Relaxed surfaces of SrIn2Mg3 (P6/mmm)

Miller indices refer to the conventional cell with roughly a = 6.1 Å, c = 4.7 Å. A slab's termination, or an adsorbate's site, needn't be the most stable one. Unless it was free, the lattice is the bulk crystal's, which may come from another functional.

A (20-21) slab (20 In, 30 Mg and 10 Sr atoms), relaxed in r2SCAN+rVV10:
60
Lattice="11.3837 0 0 -3.4511 12.0513 0 0 0 27.1834" pbc="T T F"
Sr 7.821 12.029 7.964
In 2.107 10.408 8.544
In 3.803 4.351 8.623
Mg 1.078 3.446 8.806
Mg 4.978 9.588 8.832
Mg -0.693 9.715 8.824
Mg 7.566 0.536 8.85
Mg 6.613 3.469 8.897
Mg 5.739 6.591 8.885
In 9.545 2.78 9.166
In 7.844 8.742 9.156
Sr 2.234 7.186 9.966
Sr 3.921 1.115 10.064
In 8.003 5.544 10.535
In 6.136 11.546 10.858
Mg -0.645 4.683 11.227
Mg -1.539 7.739 11.216
Mg -2.37 10.727 11.247
Mg 3.326 10.724 11.243
Mg 0.23 1.705 11.255
Mg 5.142 4.732 11.301
In 2.238 3.965 11.561
In 0.502 9.874 11.61
Sr 7.93 2.317 12.423
Sr 6.208 8.257 12.434
In 0.535 6.69 13.101
In 2.218 0.62 13.24
Mg 4.201 2.83 13.573
Mg 3.361 5.852 13.592
Mg 9.053 5.852 13.592
Mg 2.521 8.875 13.611
Mg 1.636 11.878 13.592
Mg 7.328 11.878 13.592
In 4.505 11.085 13.943
In 6.188 5.014 14.082
Sr 0.514 3.448 14.75
Sr -1.208 9.388 14.76
In 6.221 1.831 15.573
In 4.484 7.74 15.623
Mg 3.397 0.981 15.94
Mg 9.093 0.978 15.936
Mg 1.581 6.972 15.882
Mg 6.492 9.999 15.929
Mg 8.261 3.966 15.968
Mg 7.367 7.021 15.957
In 0.587 0.159 16.325
In -1.281 6.161 16.648
Sr 2.802 10.589 17.12
Sr 4.488 4.518 17.218
In 10.262 2.963 18.027
In 8.561 8.925 18.017
Mg 0.983 5.114 18.298
Mg 0.109 8.235 18.287
Mg -0.844 11.169 18.333
Mg 7.415 1.99 18.359
Mg 1.745 2.117 18.351
Mg 5.645 8.258 18.377
In 4.616 1.296 18.639
In 2.919 7.353 18.561
Sr 6.834 11.727 19.219

A (11-21) slab (20 In, 30 Mg and 10 Sr atoms), relaxed in r2SCAN+rVV10:
60
Lattice="7.8652 0 0 -0.7458 15.7128 0 0 0 28.4806" pbc="T T F"
Mg 7.797 0.104 8.171
Mg 0.997 2.867 8.889
In 7.493 5.557 8.948
In 2.005 7.961 8.918
Mg 4.383 14.623 8.937
Sr 5.165 2.823 9.043
Mg 4.806 6.753 8.979
Mg 0.563 10.518 8.974
Sr 4.425 10.513 9.036
In 6.82 12.977 8.959
In 2.668 0.461 9.053
Mg 1.765 13.283 10.121
Mg 2.309 5.328 10.301
In 2.504 2.579 11.531
In 4.571 13.064 11.51
Mg -0.16 3.932 11.618
In 5.031 5.266 11.589
Sr -0.357 7.854 11.638
Mg 3.546 7.877 11.612
In 2.072 10.519 11.602
Mg 7.276 11.787 11.632
Sr -0.736 15.668 11.694
Mg 3.205 15.671 11.67
Mg 5.171 2.593 12.927
Mg 4.755 10.442 12.932
Mg 2.688 1.2 14.235
In 0.001 2.494 14.245
Sr 2.497 5.119 14.24
Mg 6.43 5.119 14.24
In 4.994 7.744 14.235
Mg 2.307 9.038 14.246
In -0.398 10.316 14.207
Sr 2.125 12.975 14.24
Mg 6.057 12.975 14.24
In 4.647 15.635 14.274
Mg -0.506 15.508 15.549
Mg -0.176 7.645 15.554
Sr 5.352 2.384 16.843
Mg 1.045 10.28 16.811
Sr 4.985 10.283 16.787
Mg 4.839 14.164 16.848
Mg 1.449 2.361 16.868
In -0.036 4.972 16.892
Mg 5.155 6.306 16.862
In 2.491 7.659 16.95
In 2.177 15.432 16.879
In -0.322 12.887 16.97
Mg 2.686 4.91 18.18
Mg 2.484 12.668 18.36
Sr -0.17 7.415 19.437
In 2.327 9.777 19.427
Sr -0.176 15.437 19.444
Mg 0.189 3.485 19.501
In 5.367 4.681 19.533
Mg -0.134 11.328 19.544
In 5.295 12.974 19.522
Mg 3.686 15.433 19.506
In 2.99 2.277 19.562
Mg 3.998 7.371 19.591
Mg 5.064 10.134 20.31

A (21-31) slab (24 In, 36 Mg and 12 Sr atoms), relaxed in r2SCAN+rVV10:
72
Lattice="11.3837 0 0 -4.4816 15.0785 0 0 0 26.7013" pbc="T T F"
Mg -0.47 2.803 7.824
In 8.928 4.892 8.157
In 6.647 12.522 8.256
Mg 6.224 5.705 8.592
Mg 3.925 13.247 8.587
Mg 0.399 5.738 8.682
Sr 7.361 1.798 8.765
Sr 5.09 9.392 8.764
Mg -1.894 13.232 8.841
In 3.338 6.255 9.156
In 1.067 13.771 9.229
Mg 3.628 0.952 9.54
In 1.808 3.286 9.613
Mg 1.365 8.484 9.563
In -0.48 10.789 9.83
Sr 0.003 0.186 10.504
Mg 4.583 3.787 10.503
Sr -2.235 7.597 10.481
Mg 8.018 11.174 10.47
Mg 2.353 11.318 10.541
Mg -1.066 3.818 10.645
In 7.444 4.482 11.114
In 5.204 12.107 11.134
Mg 5.426 6.653 11.439
Mg 3.142 14.208 11.463
In 5.614 1.256 11.802
In 3.377 8.755 11.785
Mg 2.779 2.018 12.336
Sr 1.679 5.694 12.432
Mg 0.578 9.519 12.398
Mg 6.238 9.519 12.381
Mg 8.478 1.977 12.45
Sr -0.546 13.258 12.473
In -2.255 10.102 13.023
In -0.05 2.619 13.141
Mg 7.21 12.346 13.306
Mg 9.351 4.826 13.395
In 5.227 14.552 13.56
In 7.432 7.069 13.678
Sr 5.723 3.913 14.229
Mg 1.18 0.116 14.251
Mg -1.061 7.652 14.32
Mg 4.599 7.653 14.303
Sr 3.497 11.477 14.27
Mg 6.88 0.074 14.365
In 4.044 0.836 14.899
In 1.799 8.416 14.916
Mg 2.034 2.963 15.238
Mg -0.25 10.518 15.262
In -0.027 5.064 15.568
In -2.267 12.689 15.587
Mg 6.242 13.353 16.056
Sr 9.655 1.906 16.197
Mg 2.824 5.853 16.16
Mg 8.542 5.997 16.231
Sr 7.411 9.574 16.22
Mg 0.594 13.384 16.198
In 5.656 6.382 16.871
Mg 3.812 8.687 17.138
In 3.368 13.885 17.088
Mg 6.03 1.141 17.161
In 4.11 3.4 17.473
In 1.839 10.916 17.545
Sr 2.297 0.295 17.937
Mg 7.071 3.939 17.861
Sr 0.087 7.779 17.937
Mg 4.777 11.433 18.019
Mg 1.251 3.924 18.114
Mg -1.048 11.466 18.109
In 9.913 4.649 18.445
In 7.632 12.279 18.545
Mg 5.647 14.368 18.877

A (10-11) slab (16 In, 24 Mg and 8 Sr atoms), relaxed in r2SCAN+rVV10:
48
Lattice="7.8652 0 0 2.8703 11.4976 0 0 0 29.7008" pbc="T T F"
Mg 5.209 2.216 7.763
In 7.745 3.368 8.339
In 5.097 8.987 8.493
Mg 6.7 11.435 9.292
Sr 0.018 0.035 9.416
Mg 2.631 2.841 9.356
Sr 5.362 5.669 9.495
Mg 9.197 5.702 9.456
Mg 7.902 8.532 9.463
In 2.836 8.101 10.5
In 5.272 2.204 10.772
Mg 8.031 3.437 11.272
Mg 5.562 9.319 11.375
In 8.315 10.523 11.717
In 2.875 4.633 11.828
Mg 4.251 6.977 13.009
Sr 8.278 7.065 12.988
Sr 2.861 1.219 13.103
Mg 6.843 1.258 13.149
Mg 5.546 4.126 13.071
Mg 3.017 9.847 13.058
In 8.293 3.686 14.191
In 5.688 9.254 14.319
Mg 8.379 10.468 14.806
Mg 3.102 4.771 14.895
In 5.794 5.984 15.382
In 0.318 0.055 15.51
Mg 1.768 2.483 16.552
Sr 5.75 2.522 16.597
Mg 8.464 5.391 16.643
Mg 5.936 11.112 16.63
Sr 3.203 8.174 16.713
Mg 7.23 8.261 16.692
In 8.606 10.606 17.873
In 3.167 4.715 17.984
Mg 5.919 5.92 18.326
Mg 0.58 0.304 18.429
In 3.339 1.537 18.929
In 8.645 7.137 19.201
Mg 3.579 6.706 20.238
Mg 10.15 9.536 20.245
Sr 6.119 9.569 20.206
Mg 5.98 0.899 20.345
Sr 8.593 3.706 20.285
Mg 4.781 3.804 20.409
In 6.385 6.252 21.208
In 0.866 0.372 21.361
Mg 3.402 1.525 21.938

A (20-21) slab (10 In, 15 Mg and 5 Sr atoms), relaxed in r2SCAN+rVV10 with the first 11 atoms held:
30
Lattice="6.2679 0 0 3.1339 10.9438 0 0 0 26.3979" pbc="T T F"
Mg 1.567 0.717 11.235
Mg 4.701 0.717 11.235
Mg 3.134 6.189 11.235
In 3.134 3.228 11.628
Sr 6.268 8.252 12.413
In 6.268 2.331 13.199
Mg 1.567 4.842 13.592
Mg 4.701 4.842 13.592
Mg 3.134 10.314 13.592
In 3.134 7.354 13.984
Sr 3.134 1.433 14.77
Sr 6.268 0.004 7.959
In 3.134 4.916 8.538
Mg 3.134 2.047 8.838
Mg 4.704 7.446 8.825
Mg 7.831 7.446 8.825
In 6.268 9.994 9.119
Sr 6.268 4.128 10.025
In 3.134 9.115 10.813
In 6.268 6.452 15.611
Mg 6.268 3.47 15.913
Mg 4.714 8.998 15.939
Mg 7.821 8.998 15.939
In 6.268 0.479 16.548
Sr 3.134 5.581 17.169
In 6.268 10.674 17.953
Mg 1.603 2.325 18.291
Mg 4.665 2.325 18.291
Mg 6.268 7.717 18.387
In 6.268 4.827 18.584

A (11-21) slab (10 In, 15 Mg and 5 Sr atoms), relaxed in r2SCAN+rVV10 with the first 12 atoms held:
30
Lattice="7.8652 0 0 0.3729 7.8564 0 0 0 27.1725" pbc="T T F"
Sr 0 0 11.624
Mg 3.933 0 11.624
In 5.368 2.619 11.624
Mg 0.186 3.928 11.624
In 2.87 5.238 11.624
Mg 5.554 5.297 12.932
In 5.368 0.119 14.24
Sr 2.87 2.737 14.24
Mg 6.803 2.737 14.24
In 0.373 5.356 14.24
Mg 3.057 6.666 14.24
Mg 0.186 0.178 15.548
Mg 7.954 7.586 8.042
Mg 5.122 1.149 8.968
In 7.777 2.507 8.983
Mg 1.391 5.061 8.968
In 2.873 7.65 8.983
Sr 5.395 5.145 9.088
Mg 2.657 2.534 10.271
In 2.887 0.247 16.875
Mg 5.571 1.541 16.862
In 0.384 2.872 16.875
Mg 1.803 5.492 16.862
Sr 5.737 5.471 16.872
Mg 3.11 2.966 18.228
Sr 0.414 0.395 19.384
Mg 4.411 0.357 19.496
In 5.835 3.028 19.518
Mg 0.565 4.389 19.496
In 3.301 5.685 19.518

A (30-31) slab (28 In, 42 Mg and 14 Sr atoms), relaxed in r2SCAN+rVV10:
84
Lattice="12.5357 0 0 3.1339 15.2528 0 0 0 27.2364" pbc="T T F"
Mg 12.512 12.769 7.752
Mg 4.747 7.387 8.61
Mg 7.794 7.401 8.611
Mg 11.011 7.43 8.631
Mg 14.057 7.424 8.64
In 12.535 10 8.599
In 3.122 4.947 8.708
In 9.417 4.961 8.692
In 6.262 9.935 8.678
Sr 3.134 15.169 8.785
Sr 9.396 15.171 8.787
Mg 3.127 2.156 9.309
Mg 9.402 2.19 9.316
In 3.159 9.53 9.997
In 9.381 9.526 10.012
In 12.531 14.607 10.016
In 6.264 14.572 10.109
Sr 6.275 4.362 10.176
Sr 12.533 4.358 10.183
Mg 4.738 12.031 10.195
Mg 7.796 12.028 10.203
Mg 10.949 12.029 10.299
Mg 14.123 12.032 10.287
Mg 3.143 6.724 11.152
Mg 9.393 6.703 11.15
Mg 1.568 1.229 11.889
Mg 4.693 1.224 11.884
Mg 7.836 1.201 11.887
Mg 10.969 1.196 11.884
In 3.134 3.823 11.868
In 9.415 3.784 11.909
Sr 12.54 8.91 11.998
In 3.176 13.888 12.026
In 9.368 13.892 12.028
Sr 6.274 8.852 12.058
Mg 3.155 11.008 12.74
Mg 9.39 11.011 12.744
In 6.255 3.172 13.529
In 12.535 3.174 13.54
Mg 1.565 5.7 13.616
Mg 4.701 5.695 13.618
Mg 7.837 5.689 13.62
Mg 10.969 5.695 13.618
Sr 6.268 13.321 13.618
Sr 12.536 13.321 13.618
In 3.147 8.217 13.707
In 9.403 8.215 13.697
Mg 6.247 0.381 14.496
Mg 12.547 0.378 14.492
Sr 3.128 2.537 15.179
Sr 9.397 2.479 15.238
In 3.168 12.75 15.209
In 9.36 12.754 15.211
In 12.523 7.605 15.328
Mg 7.833 10.16 15.348
Mg 14.102 10.188 15.349
In 6.268 7.566 15.369
Mg 4.709 10.165 15.352
Mg 10.968 10.194 15.352
Mg 6.259 4.666 16.084
Mg 12.545 4.687 16.086
Mg 10.948 14.611 16.949
Mg 14.122 14.613 16.937
Mg 4.74 14.614 17.033
Mg 7.798 14.611 17.042
Sr 3.127 7.027 17.061
Sr 9.404 7.031 17.054
In 6.272 12.07 17.127
In 6.243 1.859 17.24
In 12.557 1.863 17.224
In 12.54 12.035 17.221
Mg 6.275 9.233 17.927
Mg 12.536 9.199 17.92
Sr 3.14 11.471 18.449
In 6.28 6.443 18.529
In 12.521 6.429 18.544
Sr 9.402 11.473 18.452
In 9.403 1.39 18.637
In 3.139 1.454 18.558
Mg 1.608 3.988 18.626
Mg 4.655 4.002 18.627
Mg 7.88 3.966 18.596
Mg 10.926 3.96 18.606
Mg 12.559 13.873 19.485

A (21-31) slab (12 In, 18 Mg and 6 Sr atoms), relaxed in r2SCAN+rVV10 with the first 14 atoms held:
36
Lattice="7.8652 0 0 3.2432 10.912 0 0 0 26.3874" pbc="T T F"
In 5.741 8.37 11.153
Mg 3.057 7.098 11.467
In 8.238 5.827 11.781
Sr 2.87 3.285 12.409
Mg 6.803 3.285 12.409
Mg 8.425 8.741 12.409
In 5.368 0.742 13.037
Mg 5.927 10.383 13.351
In 3.243 9.112 13.665
Mg 8.052 1.113 14.292
Sr 5.741 6.569 14.292
Mg 9.673 6.569 14.292
In 8.238 4.027 14.92
Mg 5.554 2.756 15.234
Mg 5.088 0.375 7.823
In 5.727 10.005 8.096
Mg 4.2 7.645 8.611
Mg 2.525 2.054 8.688
Sr 8.246 7.611 8.737
In 2.858 5.022 9.156
Mg 8.032 3.771 9.59
In 5.291 2.647 9.683
Sr 7.821 0.032 10.512
Mg 5.543 5.462 10.517
Mg 3.912 0.043 10.602
In 2.926 1.461 15.546
Mg 3.061 4.39 16.175
Sr 8.707 9.823 16.201
Mg 4.582 9.879 16.192
In 3.326 7.256 16.862
Mg 8.474 6.108 17.132
In 5.772 4.886 17.485
Mg 6.072 7.887 17.872
Sr 8.238 2.283 17.952
Mg 4.415 2.323 18.11
In 6.169 10.847 18.431

A (30-31) slab (14 In, 21 Mg and 7 Sr atoms), relaxed in r2SCAN+rVV10 with the first 13 atoms held:
42
Lattice="6.2679 0 0 3.1339 15.2528 0 0 0 27.2364" pbc="T T F"
Mg 3.134 11.101 11.927
In 6.268 3.153 12.773
Mg 1.567 5.695 12.773
Mg 4.701 5.695 12.773
In 3.134 8.237 12.773
Sr 6.268 13.321 12.773
Mg 6.268 0.288 13.618
Sr 3.134 2.509 14.464
In 6.268 7.593 14.464
Mg 4.701 10.135 14.464
Mg 7.835 10.135 14.464
In 3.134 12.677 14.464
Mg 6.268 4.729 15.309
Sr 6.268 0.049 7.973
Mg 3.134 2.111 8.556
In 6.268 14.487 9.26
Mg 4.705 11.947 9.379
Mg 7.831 11.947 9.379
Sr 6.268 4.313 9.521
In 3.134 9.42 9.461
Mg 3.134 6.659 10.185
In 3.134 3.819 10.965
Sr 6.268 8.854 11.042
Mg 1.583 1.211 11.118
Mg 4.685 1.211 11.118
In 3.134 13.911 11.066
Sr 3.134 6.983 16.047
Mg 4.71 14.59 16.138
Mg 7.826 14.59 16.138
In 6.268 12.031 16.174
In 6.268 1.855 16.293
Mg 6.268 9.15 16.944
In 3.134 1.247 17.847
Mg 1.615 3.815 17.88
Mg 4.653 3.815 17.88
Sr 3.134 11.447 17.864
In 6.268 6.307 18.059
Mg 6.268 13.709 18.753
In 3.134 5.904 19.409
In 6.268 10.924 19.361
Mg 4.667 8.457 19.464
Mg 7.868 8.457 19.464

A (10-11) slab (8 In, 12 Mg and 4 Sr atoms), relaxed in r2SCAN+rVV10 with the first 9 atoms held:
24
Lattice="6.2679 0 0 3.1339 7.2139 0 0 0 29.105" pbc="T T F"
Sr 6.268 3.129 13.063
Mg 4.701 6.736 13.063
Mg 7.835 6.736 13.063
In 3.134 1.768 14.255
Mg 3.134 4.694 14.85
In 6.268 0.407 15.446
Mg 1.567 2.652 16.638
Mg 4.701 2.652 16.638
Sr 6.268 6.259 16.638
Mg 6.268 5.632 7.714
In 3.134 1.169 8.349
Mg 1.565 3.506 9.324
Mg 4.703 3.506 9.324
Sr 3.134 7.196 9.432
In 6.268 5.751 10.706
Mg 3.134 1.566 11.272
In 3.134 4.53 11.768
In 3.134 4.819 17.926
Mg 6.268 0.589 18.336
In 6.268 3.555 19.202
Sr 3.134 2.139 20.206
Mg 4.716 5.912 20.247
Mg 7.82 5.912 20.247
In 6.268 1.045 21.228

A (10-10) slab (6 In, 9 Mg and 3 Sr atoms), relaxed in r2SCAN+rVV10 with the first 6 atoms held:
18
Lattice="4.7514 0 0 0 6.2679 0 0 0 29.875" pbc="T T F"
Mg 2.376 0 13.128
Sr 0 3.134 13.128
In 0 0 14.937
Mg 2.376 1.567 15.842
Mg 2.376 4.701 15.842
In 0 3.134 16.747
Mg 2.376 3.134 7.719
Sr 0 0 7.911
In 0 3.134 9.437
Mg 2.376 1.562 10.419
Mg 2.376 4.706 10.419
In 0 0 11.399
Sr 0 0 18.475
Mg 2.376 3.134 18.572
In 0 3.134 20.502
Mg 2.376 1.531 21.28
Mg 2.376 4.737 21.28
In 0 0 22.048

A (11-20) slab (20 In, 30 Mg and 10 Sr atoms), relaxed in r2SCAN+rVV10:
60
Lattice="9.5028 0 0 0 10.8562 0 0 0 31.0696" pbc="T T F"
Mg 7.127 3.004 7.932
Mg 7.127 7.853 7.932
In 4.762 1.799 9.236
In 9.492 1.799 9.236
In 4.762 9.057 9.236
In 9.492 9.057 9.236
Mg 7.127 0 9.281
Mg 2.376 0 9.408
Sr 4.828 5.428 9.399
Sr 9.426 5.428 9.399
Mg 2.376 2.753 10.712
Mg 2.376 8.103 10.712
Mg 7.127 2.652 10.946
Mg 7.127 8.204 10.946
Mg 2.376 5.428 12.308
Sr 0.013 0 12.424
Sr 4.738 0 12.424
In 0.004 3.562 12.393
In 4.747 3.562 12.393
Mg 7.127 5.428 12.422
In 0.004 7.295 12.393
In 4.747 7.295 12.393
Mg 2.376 2.7 13.929
Mg 2.376 8.156 13.929
Mg 7.127 2.749 14.025
Mg 7.127 8.107 14.025
Mg 2.376 0 15.541
Mg 7.127 0 15.528
In 0 1.813 15.535
In 4.751 1.813 15.535
Sr 0 5.428 15.535
Sr 4.751 5.428 15.535
In 0 9.044 15.535
In 4.751 9.044 15.535
Mg 2.376 2.749 17.045
Mg 2.376 8.107 17.045
Mg 7.127 2.7 17.141
Mg 7.127 8.156 17.141
Sr 4.764 0 18.646
Sr 9.49 0 18.646
Mg 2.376 5.428 18.647
In 4.756 3.562 18.676
In 9.499 3.562 18.676
In 4.756 7.295 18.676
In 9.499 7.295 18.676
Mg 7.127 5.428 18.762
Mg 2.376 2.652 20.123
Mg 2.376 8.204 20.123
Mg 7.127 2.753 20.358
Mg 7.127 8.103 20.358
Mg 7.127 0 21.662
Sr 0.077 5.428 21.671
Sr 4.675 5.428 21.671
Mg 2.376 0 21.788
In 0.011 1.799 21.833
In 4.74 1.799 21.833
In 0.011 9.057 21.833
In 4.74 9.057 21.833
Mg 2.376 3.004 23.137
Mg 2.376 7.853 23.137

A (0001) slab (6 In, 9 Mg and 3 Sr atoms), relaxed in r2SCAN+rVV10 with the first 6 atoms held:
18
Lattice="6.2679 0 0 -3.1339 5.4281 0 0 0 27.2785" pbc="T T F"
Mg 3.134 0 12.451
Mg -1.567 2.714 12.451
Mg 1.567 2.714 12.451
Sr 0 0 14.827
In 3.134 1.809 14.827
In 0 3.619 14.827
Mg 3.134 0 7.532
Mg -1.567 2.714 7.532
Mg 1.567 2.714 7.532
In 3.134 1.809 9.999
In 0 3.619 9.999
Sr 0 0 10.061
Mg 3.134 0 17.26
Mg -1.567 2.714 17.26
Mg 1.567 2.714 17.26
Sr 0 0 19.564
In 3.134 1.809 19.724
In 0 3.619 19.724

A (10-12) slab (10 In, 15 Mg and 5 Sr atoms), relaxed in r2SCAN+rVV10 with the first 11 atoms held:
30
Lattice="6.2679 0 0 0 11.8505 0 0 0 27.0074" pbc="T T F"
Mg 1.567 10.317 11.69
Mg 4.701 10.317 11.69
In 3.134 3.563 12.053
Sr 0 1.905 12.778
Mg 0 7.83 12.778
In 3.134 0.247 13.504
Mg 1.567 5.344 13.866
Mg 4.701 5.344 13.866
In 0 10.44 14.229
Mg 3.134 2.858 14.955
Sr 3.134 8.783 14.955
In 3.134 1.254 7.865
Sr 0 11.76 8.513
In 3.134 10.143 9.072
Mg 1.547 3.251 9.483
Mg 4.721 3.251 9.483
In 0 8.516 9.781
Sr 3.134 6.959 10.619
Mg 3.134 0.908 10.728
In 0 5.267 11.142
In 0 7.118 15.713
Mg 1.56 0.42 16.142
Mg 4.708 0.42 16.142
In 3.134 5.526 16.366
Sr 0 3.802 17.16
Mg 0 9.734 17.212
In 3.134 2.337 17.843
Mg 1.562 7.284 18.324
Mg 4.706 7.284 18.324
Mg 3.134 4.813 19.255

A (10-10) slab (12 In, 18 Mg and 6 Sr atoms), relaxed in r2SCAN+rVV10 with the first 18 atoms held:
36
Lattice="7.8652 0 0 2.1246 7.5729 0 0 0 31.6844" pbc="T T F"
In 2.497 1.893 13.128
In 7.492 5.68 13.128
Mg 5.181 0.947 14.033
Mg 7.679 2.84 14.033
Mg 2.311 4.733 14.033
Mg 4.808 6.626 14.033
In 0 0 14.937
In 4.995 3.786 14.937
Sr 2.497 1.893 16.747
Mg 6.43 1.893 16.747
Mg 3.56 5.68 16.747
Sr 7.492 5.68 16.747
In 0 0 18.556
In 4.995 3.786 18.556
Mg 5.181 0.947 19.461
Mg 7.679 2.84 19.461
Mg 2.311 4.733 19.461
Mg 4.808 6.626 19.461
In 0.076 0.058 7.826
Mg 5.197 1.049 8.706
Mg 7.59 2.925 8.694
Mg 2.414 4.72 8.706
Mg 4.866 6.518 8.694
In 2.426 1.839 9.36
In 7.605 5.765 9.456
Mg 3.933 0.014 11.323
Mg 1.076 3.783 11.323
Sr 4.992 3.784 11.289
Sr 0.014 0.01 11.407
In 2.501 1.896 20.297
In 7.491 5.679 20.44
Sr -0.001 0 22.07
Sr 4.996 3.788 22.069
Mg 8.891 3.827 22.176
Mg 6.086 7.527 22.176
In 2.499 1.895 23.55

A (30-31) slab (14 In, 21 Mg and 7 Sr atoms), relaxed in r2SCAN+rVV10 with the first 18 atoms held:
42
Lattice="6.2679 0 0 3.1339 15.2528 0 0 0 26.391" pbc="T T F"
Mg 1.567 1.254 11.082
Mg 4.701 1.254 11.082
In 3.134 3.796 11.082
Sr 6.268 8.881 11.082
In 3.134 13.965 11.082
Mg 3.134 11.101 11.927
In 6.268 3.153 12.773
Mg 1.567 5.695 12.773
Mg 4.701 5.695 12.773
In 3.134 8.237 12.773
Sr 6.268 13.321 12.773
Mg 6.268 0.288 13.618
Sr 3.134 2.509 14.464
In 6.268 7.593 14.464
Mg 4.701 10.135 14.464
Mg 7.835 10.135 14.464
In 3.134 12.677 14.464
Mg 6.268 4.729 15.309
Mg 1.525 7.412 7.766
Mg 4.743 7.412 7.766
In 6.268 9.992 7.753
Sr 6.268 0.053 7.945
In 3.134 4.952 7.857
Mg 3.134 2.192 8.504
In 3.134 9.552 9.161
In 6.268 14.609 9.245
Mg 4.714 12.073 9.307
Mg 7.822 12.073 9.307
Sr 6.268 4.392 9.381
Mg 3.134 6.69 10.291
Mg 4.706 14.621 16.096
Mg 7.83 14.621 16.096
Sr 3.134 7.006 16.189
In 6.268 1.869 16.33
In 6.268 12.021 16.345
Mg 6.268 9.179 17.055
Sr 3.134 11.455 17.671
In 3.134 1.379 17.837
Mg 1.605 3.943 17.805
Mg 4.662 3.943 17.805
In 6.268 6.427 17.762
Mg 6.268 13.852 18.635
